Relaxed structures: amorphous B66C29H5 at 2.496 g/cm³

A learned potential made each cell by melting and quenching, and DFT then relaxed it at 0 K.

A cell of the glass, at a fixed density (B69C30H5), relaxed in r2SCAN+rVV10:
104
Lattice="9.0422 0 0 0 9.0422 0 0 0 9.0422" pbc="T T T"
C 2.257 3.135 0.002
B 4.585 0.023 0.061
C 1.269 1.837 0.15
B 7.599 0.718 0.346
B 4.543 1.829 0.428
C 8.494 4.039 0.417
B 8.713 2.436 0.469
B 1.028 4.977 0.634
B 5.305 5.346 0.698
C 7.223 6.758 0.94
C 1.54 6.495 1.067
B 0.832 7.961 1.122
B 8.029 8.094 1.125
B 3.609 0.629 1.409
B 1.929 0.544 1.474
B 5.842 2.65 1.535
C 1.904 3.628 1.461
B 7.394 1.817 1.622
C 5.922 4.239 1.57
B 7.451 4.353 1.597
B 5.754 6.924 1.574
B 4.508 8.209 1.64
B 0.951 2.248 1.76
B 0.356 3.947 1.803
H 3.682 7.348 1.758
B 7.367 0.256 2.166
B 4.417 1.952 2.278
B 3.012 3.952 2.438
B 5.158 5.408 2.403
B 7.843 6.132 2.363
B 2.511 6.44 2.355
C 3.572 5.35 2.613
B 8.615 8.11 2.729
C 8.454 4.682 2.763
B 5.873 8.473 2.802
B 5.912 1.36 2.902
B 1.257 8.507 2.862
B 4.428 0.354 3.002
B 8.483 1.488 3.013
B 1.265 1.207 3.146
C 3.593 2.89 3.335
B 6.279 6.433 3.34
C 2.072 7.364 3.573
H 8.315 4.461 3.811
B 7.882 7.035 3.822
B 0.158 0.187 3.97
B 2.679 1.8 4.036
B 4.172 5.21 4.066
C 6.39 7.788 4.173
C 6.386 1.885 4.298
C 7.824 1.946 4.303
C 4.349 3.666 4.446
B 3.295 7.767 4.477
H 1.539 4.315 4.639
B 3.705 0.382 4.736
B 1.318 6.6 4.74
B 5.742 3.249 4.832
C 8.832 6.502 4.94
C 4.002 6.486 5.045
B 1.17 1.85 5.066
B 5.502 6.34 5.075
B 5.581 0.871 5.364
C 8.686 2.363 5.403
C 6.235 8.485 5.392
C 2.052 4.468 5.602
C 0.263 8.987 5.597
B 2.722 1.56 5.722
B 3.375 3.6 5.741
B 8.076 5.646 5.902
B 2.705 5.983 5.901
C 6.487 4.009 5.964
C 6.488 5.583 6.03
B 8.021 3.574 6.103
B 8.81 7.597 6.067
B 1.649 0.289 6.291
B 4.276 0.841 6.519
B 8.659 1.148 6.533
B 6.561 8.093 6.837
B 1.168 4.411 6.855
C 8.738 4.643 6.888
B 3.629 2.389 7.023
B 5.574 1.809 7.098
C 5.87 3.381 7.207
B 2.128 6.968 7.215
B 6.292 6.353 7.478
C 2.347 8.527 7.527
B 4.33 3.911 7.598
B 4.935 7.516 7.585
B 8.075 7.544 7.613
C 3.907 8.688 7.584
B 7.369 0.359 7.674
B 3.191 5.451 7.651
H 1.052 6.53 7.769
H 6.489 3.564 8.101
B 0.018 1.218 8.181
C 1.894 4.435 8.246
B 8.183 4.979 8.274
B 4.724 5.782 8.255
B 5.961 0.936 8.581
C 3.64 2.773 8.571
C 7.488 6.302 8.555
B 1.422 0.199 8.687
B 2.009 6.062 8.715
B 8.816 8.603 8.759

A cell of the glass, at a fixed density (B67C30H5), relaxed in r2SCAN+rVV10:
102
Lattice="8.9832 0 0 0 8.9832 0 0 0 8.9832" pbc="T T T"
B 0.326 5.307 0.25
C 5.751 5.475 0.152
B 3.377 6.742 0.156
B 4.195 0.516 0.276
B 5.556 2.753 0.335
B 6.974 7.914 0.29
B 1.372 0.377 0.444
C 2.804 1.237 0.427
C 1.609 4.409 0.384
B 7.726 1.706 0.587
C 4.979 4.25 0.6
C 0.206 6.665 1.043
C 5.956 6.822 1.018
B 4.546 7.784 1.06
C 7.515 0.208 1.257
B 1.429 7.657 1.296
B 0.149 1.002 1.439
B 6.693 2.623 1.653
B 2.35 4.295 1.753
B 3.093 7.011 1.803
B 2.286 1.358 1.909
C 4.053 4.191 1.86
B 8.237 2.871 2.137
B 6.744 6.341 2.371
B 8.516 6.328 2.408
H 0.988 8.268 2.407
H 5.412 1.177 2.559
B 7.767 4.693 2.618
B 3.277 5.541 2.584
B 0.664 2.06 2.703
B 7.67 0.044 2.794
B 4.04 8.296 2.781
C 5.706 2.198 2.858
B 2.154 7.98 2.917
B 4.41 3.04 2.991
C 2.897 0.445 3.098
C 1.838 4.701 3.273
B 4.777 4.699 3.307
C 7.671 7.518 3.379
B 1.839 3.097 3.479
C 6.287 5.214 3.514
B 8.143 1.551 3.633
B 0.291 5.221 3.567
B 6.172 6.835 4.032
C 3.275 2.705 4.085
B 0.167 6.856 4.141
C 4.767 7.658 4.149
B 6.512 2.062 4.229
B 3.198 5.126 4.242
B 7.853 4.286 4.331
B 1.866 0.141 4.357
B 0.647 2.039 4.442
C 4.175 3.846 4.536
B 3.41 6.859 4.543
C 1.63 7.575 4.455
B 3.358 1.241 4.65
B 8.084 2.668 5.013
B 7.638 7.077 5.097
B 2.053 2.674 5.249
B 6.762 5.494 5.156
B 8.569 5.584 5.247
C 1.773 1.152 5.451
C 5.728 1.929 5.554
B 4.83 8.355 5.612
C 4.53 0.924 5.703
H 7.539 0.158 5.76
B 3.298 5.836 5.823
B 5.094 3.499 5.878
B 2.374 7.31 5.931
C 7.606 8.154 6.227
H 6.426 1.642 6.324
C 5.904 4.947 6.418
C 0.294 5.219 6.635
C 8.139 2.671 6.659
B 0.365 3.665 6.814
B 1.822 5.771 6.825
C 4.729 5.889 6.754
C 1.93 0.764 6.906
H 7.268 3.284 6.923
B 2.032 3.243 6.955
B 3.703 3.16 6.997
C 5.031 7.42 6.98
C 2.699 8.453 6.971
B 4.47 1.681 7.123
B 3.239 4.747 7.128
B 6.499 8.008 7.439
B 8.543 8.294 7.449
B 0.654 0.547 7.8
B 8.093 1.465 7.773
B 6.783 5.18 7.832
B 2.658 1.924 7.864
C 8.332 5.444 7.947
B 2.165 7.159 7.921
B 3.868 7.968 7.979
B 6.649 0.631 8.384
B 4.243 5.298 8.41
C 5.285 1.431 8.51
B 1.364 3.072 8.532
B 2.483 5.449 8.488
B 0.862 7.964 8.513
B 8.343 6.976 8.598
B 0.309 1.853 8.899

A cell of the glass, at a fixed density (B69C30H5), relaxed in r2SCAN+rVV10:
104
Lattice="9.0422 0 0 0 9.0422 0 0 0 9.0422" pbc="T T T"
C 5.718 3.281 0.106
B 3.515 4.742 0.13
B 6.647 0.489 0.222
H 1.197 4.02 0.207
C 4.28 3.4 0.402
C 3.577 7.681 0.355
B 2.641 0.014 0.505
H 1 1.821 0.502
C 0.083 2.415 0.48
B 1.136 6.498 0.528
B 4.455 6.285 0.626
B 4.475 8.997 0.626
H 7.823 4.216 0.754
B 7.089 7.037 0.928
B 0.258 8.202 0.858
C 3.702 2.378 1.2
B 8.69 6.626 1.317
C 2.473 5.257 1.384
C 5.731 0.251 1.488
B 2.638 6.786 1.522
B 6.186 3.122 1.681
C 7.501 3.902 1.769
B 8.626 2.729 1.915
B 7.391 5.604 1.871
B 5.75 6.425 1.878
B 1.768 0.026 2.001
B 4.86 1.506 2.036
B 2.456 2.72 2.245
B 0.917 7.414 2.18
B 6.317 8.127 2.412
C 1.981 4.288 2.497
C 2.315 7.67 2.784
C 1.524 1.348 2.915
B 8.896 6.184 2.996
C 0.022 1.756 3.077
B 8.144 4.51 3.073
C 0.655 4.777 3.286
B 5.634 2.455 3.363
B 5.097 7.165 3.382
B 7.941 0.754 3.495
C 4.444 1.293 3.515
B 5.788 5.572 3.544
B 3.157 3.771 3.588
B 3.56 7.75 3.687
C 7.351 8.339 3.717
B 3.069 2.009 3.804
B 4.8 4.107 3.802
C 7.061 4.689 4.203
C 8.184 7.073 4.213
B 4.688 8.959 4.235
B 4.307 5.996 4.286
B 1.897 1.029 4.524
B 6.818 1.741 4.519
B 2.124 7.281 4.564
B 8.674 1.824 4.691
B 6.199 3.473 4.749
C 0.815 4.548 4.756
B 7.203 5.981 4.94
B 6.221 8.565 4.978
B 3.042 8.752 5.041
B 2.309 4.643 5.144
B 3.058 3.094 5.184
C 3.023 6.104 5.228
H 6.254 0.941 5.331
H 0.353 5.378 5.303
B 0.262 7.261 5.342
B 1.415 8.627 5.259
B 0.133 3.349 5.513
C 0.492 0.777 5.689
B 7.541 2.709 5.711
B 5.123 3.804 6.148
C 6.652 6.161 6.394
C 6.496 7.796 6.429
C 3.907 2.829 6.47
B 3.359 8.969 6.641
B 2.432 3.661 6.679
B 3.14 6.482 6.829
C 0.165 6.816 6.866
B 1.185 1.464 6.977
C 0.957 3.002 7.006
B 8.35 3.407 6.97
C 5.626 5.064 7.014
B 8.41 0.657 7.099
B 8.047 5.816 7.117
B 3.928 1.471 7.217
C 7.494 1.96 7.199
B 7.99 7.941 7.241
B 2.737 5.007 7.582
C 5.725 8.15 7.734
B 4.369 5.64 7.828
B 1.512 6.569 7.758
B 2.403 0.683 7.858
B 5.206 0.683 8.038
C 8.003 4.53 8.001
B 4.402 7.325 7.997
B 2.689 7.921 7.964
B 6.445 4.292 8.169
B 6.365 1.945 8.321
B 0.271 3.603 8.469
B 8.076 1.54 8.726
C 6.951 7.9 8.661
B 8.313 8.868 8.689
B 1.728 5.066 8.909
B 3.629 1.295 8.972

A cell of the glass, at a fixed density (B68C30H6), relaxed in r2SCAN+rVV10:
104
Lattice="9.0155 0 0 0 9.0155 0 0 0 9.0155" pbc="T T T"
B 2.143 6.566 0.017
C 1.411 4.079 0.121
B 2.461 1.435 0.248
B 0.099 4.881 0.238
B 1.18 0.223 0.333
B 5.878 0.254 0.29
C 6.582 7.796 0.259
B 3.787 4.776 0.365
C 3.161 7.644 0.387
C 2.34 5.201 0.765
B 4.184 3.205 0.854
B 0.155 1.329 1.029
B 1.477 2.72 1
C 5.62 2.791 1.058
B 8.852 7.49 1.192
C 6.387 5.313 1.297
B 6.309 1.37 1.433
C 3.087 2.248 1.447
B 6.038 6.813 1.369
C 0.037 5.936 1.588
C 0.486 8.8 1.69
B 7.886 1.974 1.785
B 5.296 4.245 1.827
B 3.669 8.082 1.806
B 7.825 5.06 1.953
B 5.114 0.127 2.066
B 1.519 5.581 2.054
B 3.615 0.887 2.217
B 6.609 2.87 2.237
B 0.439 2.446 2.337
B 8.154 3.492 2.619
B 5.028 7.373 2.581
B 3.195 2.899 2.945
C 2.657 8.894 2.941
C 1.176 0.076 2.988
C 4.408 3.871 3.147
B 4.947 1.184 3.446
C 2.082 5.934 3.416
B 3.397 6.918 3.362
C 0.96 1.56 3.547
B 5.561 2.765 3.571
B 5.736 8.522 3.802
H 6.913 8.639 3.762
B 0.769 6.694 3.933
H 6.868 5.387 3.999
C 2.289 2.227 4.053
H 8.22 3.486 4.08
B 3.234 0.899 4.177
H 8.807 6.08 4.227
B 5.167 6.8 4.225
C 0.908 8.191 4.237
B 2.502 8.233 4.413
B 5.055 4.262 4.547
C 8.957 1.358 4.667
C 6.047 5.516 4.721
B 2.039 5.167 4.803
B 4.742 0.535 4.946
B 7.918 2.477 4.891
H 7.953 8.437 5.034
B 2.1 3.358 5.141
B 3.665 7.11 5.139
C 8.924 8.906 5.114
B 6.27 2.659 5.261
B 3.555 4.356 5.505
B 5.078 7.956 5.483
B 3.48 8.702 5.698
C 3.065 5.868 5.798
B 5.229 1.511 6.14
B 4.902 3.155 6.059
B 0.159 2.123 6.224
B 0.683 4.63 6.15
B 6.671 5.382 6.191
B 0.321 0.406 6.547
C 1.328 3.128 6.504
H 7.095 7.383 6.477
B 7.725 3.246 6.565
C 8.162 4.811 6.626
C 6.191 7.995 6.597
B 6.475 0.473 6.654
B 1.731 5.859 6.731
B 2.96 3.336 6.767
B 2.571 0.26 6.95
B 3.264 5.04 7.119
B 7.871 1.27 7.218
B 5.992 3.632 7.262
B 4.265 2.411 7.435
B 1.715 4.189 7.599
C 5.815 5.149 7.6
C 1.185 6.931 7.745
B 1.229 8.506 7.683
B 4.933 0.939 7.923
C 7.17 2.613 7.941
C 3.272 1.152 7.958
B 5.569 7.913 8.043
C 8.18 5.203 8.135
C 4.4 5.497 8.104
B 8.749 6.652 8.208
B 8.626 0.123 8.3
B 4.257 7.006 8.503
B 5.736 2.377 8.603
B 2.629 8.866 8.655
B 6.793 5.216 8.772
C 8.016 7.827 8.87
B 7.714 1.576 9

A cell of the glass, at a fixed density (B69C30H5), relaxed in r2SCAN+rVV10:
104
Lattice="9.0422 0 0 0 9.0422 0 0 0 9.0422" pbc="T T T"
B 6.515 0.753 0.102
C 1.872 1.603 0.118
C 8.536 2.653 0.192
B 7.275 3.564 0.157
B 3.732 3.846 0.246
C 1.197 5.557 0.193
B 4.35 7.792 0.228
C 5.774 5.785 0.512
H 3.87 8.934 0.613
B 0.96 2.88 0.729
B 1.995 4.285 0.748
B 0.951 7.054 0.831
B 6.868 8.125 0.987
B 7.337 1.979 1.14
C 5.586 7.18 1.057
C 6.215 3.167 1.278
B 6.645 4.704 1.403
B 4.718 3.028 1.587
B 1.648 1.572 1.671
B 3.45 4.433 1.816
B 6.626 0.598 1.875
B 0.444 0.204 2.251
B 1.851 3.342 2.261
B 4.704 6.964 2.387
B 1.308 7.699 2.386
B 7.87 8.506 2.432
B 2.079 0.233 2.489
B 8.112 1.189 2.545
C 4.391 1.794 2.486
H 8.758 5.743 2.531
C 5.233 0.713 2.569
B 7.796 4.903 2.669
C 3.847 5.628 2.749
B 2.871 1.815 2.915
B 3.015 8.063 3.144
B 4.728 8.478 3.335
H 5.76 3.642 3.454
B 6.535 5.651 3.633
B 8.628 3.469 3.705
C 1.155 3.653 3.662
B 8.22 6.183 3.727
C 8.09 2.021 3.849
C 1.757 7.093 3.761
C 7.666 7.676 3.821
B 2.868 6.036 3.944
B 4.799 5.57 4.04
B 6.021 7.347 4.019
H 7.018 2.012 4.109
C 5.829 4.356 4.286
B 1.994 2.481 4.389
B 7.687 4.711 4.436
B 3.659 1.713 4.544
B 3.549 -0.001 4.594
B 1.625 4.753 4.633
H 0.223 8.857 4.59
B 5.212 8.489 5.036
B 1.287 7.708 5.13
C 8.415 8.258 5.077
B 8.871 1.906 5.216
B 8.962 5.669 5.264
C 3.766 6.198 5.285
B 5.749 3.342 5.483
B 3.11 4.853 5.586
B 5.159 6.833 5.606
C 4.482 2.425 5.74
C 2.379 8.655 5.724
C 1.492 1.938 5.76
B 8.272 3.993 5.869
C 0.044 7.108 5.888
B 3.678 7.753 5.945
C 6.113 0.224 6.04
B 7.689 0.328 5.987
C 3.719 3.655 6.425
C 6.95 3.285 6.454
B 0.836 4.617 6.513
C 1.999 0.783 6.607
B 7.832 1.975 6.614
B 0.46 2.865 6.629
B 5.298 1.381 6.715
B 2.197 3.273 6.905
C 5.823 6.772 6.966
B 6.399 8.124 7.22
B 0.367 7.041 7.385
B 4.343 7.707 7.539
B 8.211 0.568 7.675
B 4.588 4.168 7.743
B 6.357 3.94 7.75
C 0.871 5.618 7.759
C 8.835 1.979 7.918
B 5.776 5.565 7.887
B 1.016 0.729 8.027
B 2.781 1.081 7.955
C 5.334 1.405 8.318
B 4.211 0.271 8.388
B 1.967 6.819 8.43
C 7.258 8.596 8.437
C 3.488 6.728 8.549
B 0.87 8.184 8.535
B 2.339 3.006 8.577
B 5.275 2.87 8.818
B 7.161 5.206 8.804
B 8.619 5.947 8.763
B 4.291 5.439 8.876
B 8.426 7.608 8.975

A cell of the glass, at a fixed density (B67C30H5), relaxed in r2SCAN+rVV10:
102
Lattice="8.9832 0 0 0 8.9832 0 0 0 8.9832" pbc="T T T"
B 4.292 2.225 0.009
C 7.834 2.192 0.048
B 4.953 0.675 0.259
B 2.543 1.216 0.342
B 2.779 3.001 0.484
B 0.281 6.936 0.57
C 3.367 6.864 0.602
C 8.688 5.439 0.791
B 1.174 4.904 0.915
B 3.56 8.547 0.887
B 8.29 8.479 1.047
C 5.247 4.72 1.177
B 4.273 3.434 1.273
C 5.69 7.454 1.35
B 4.724 6.201 1.53
B 5.304 1.871 1.556
B 8.024 2.361 1.58
B 2.312 7.484 1.639
B 1.82 2.067 1.773
B 6.625 4.326 1.758
B 7.135 7.479 1.766
B 5.042 8.966 1.827
B 2.258 0.163 1.908
B 0.774 7.997 1.911
C 7.902 5.209 2.132
C 6.58 2.738 2.189
B 2.772 3.492 2.163
C 2.061 4.929 2.246
B 3.11 6.169 2.162
C 0.356 1.988 2.308
B 8.859 0.351 2.437
C 4.22 2.732 2.79
C 7.542 6.531 2.991
B 4.159 1.069 3.107
B 5.439 3.623 3.113
B 8.635 7.615 3.288
C 2.509 0.761 3.413
B 8.751 4.66 3.36
B 4.525 6.306 3.393
B 2.79 2.412 3.546
C 1.24 5.217 3.515
H 1.158 6.314 3.582
B 0.819 1.212 3.659
B 7.186 2.494 3.669
B 5.627 0.255 3.772
B 8.242 0.201 4.042
B 6.32 6.316 3.999
B 5.233 4.885 4.147
H 4.694 1.064 4.256
C 6.885 1.091 4.262
C 8.179 3.549 4.346
B 5.297 7.718 4.317
B 0.559 2.729 4.475
B 3.604 7.191 4.51
C 2.064 3.212 4.702
C 2.088 4.773 4.69
B 3.571 5.46 4.651
B 2.656 8.612 4.761
B 0.369 0.852 5.312
B 8.778 8.145 5.254
B 6.393 5.168 5.409
B 6.366 7.006 5.575
C 7.611 4.105 5.714
B 4.264 8.124 5.67
C 1.348 8.39 5.713
B 6.899 1.493 5.836
B 4.688 4.831 5.843
H 4.16 1.322 5.982
C 3.568 0.413 6.125
B 1.516 5.146 6.145
H 0.25 5.764 6.053
B 3.91 6.441 6.129
B 2.561 2.972 6.184
C 7.617 7.682 6.22
B 8.454 1.66 6.497
C 7.168 2.851 6.515
C 5.566 6.07 6.596
B 2.133 0.606 6.739
C 3.952 3.726 6.726
B 8.716 4.765 6.752
B 7.27 0.104 6.903
B 1.461 7.337 6.929
B 1.231 2.116 7.043
C 2.581 6.206 6.983
H 5.664 0.12 7.275
B 8.124 6.691 7.335
B 1.176 3.859 7.351
B 2.759 4.582 7.364
B 4.903 3.265 7.844
C 6.208 6.06 7.999
C 0.395 7.361 8.037
B 0.005 1.706 8.132
B 7.027 3.194 8.077
C 1.454 0.9 8.212
C 6.102 8.916 8.3
B 7.818 5.18 8.355
B 0.169 8.827 8.436
B 2.763 6.002 8.506
C 1.999 4.212 8.726
B 6.087 4.576 8.664
B 7.572 0.589 8.759
B 6.006 7.412 8.811
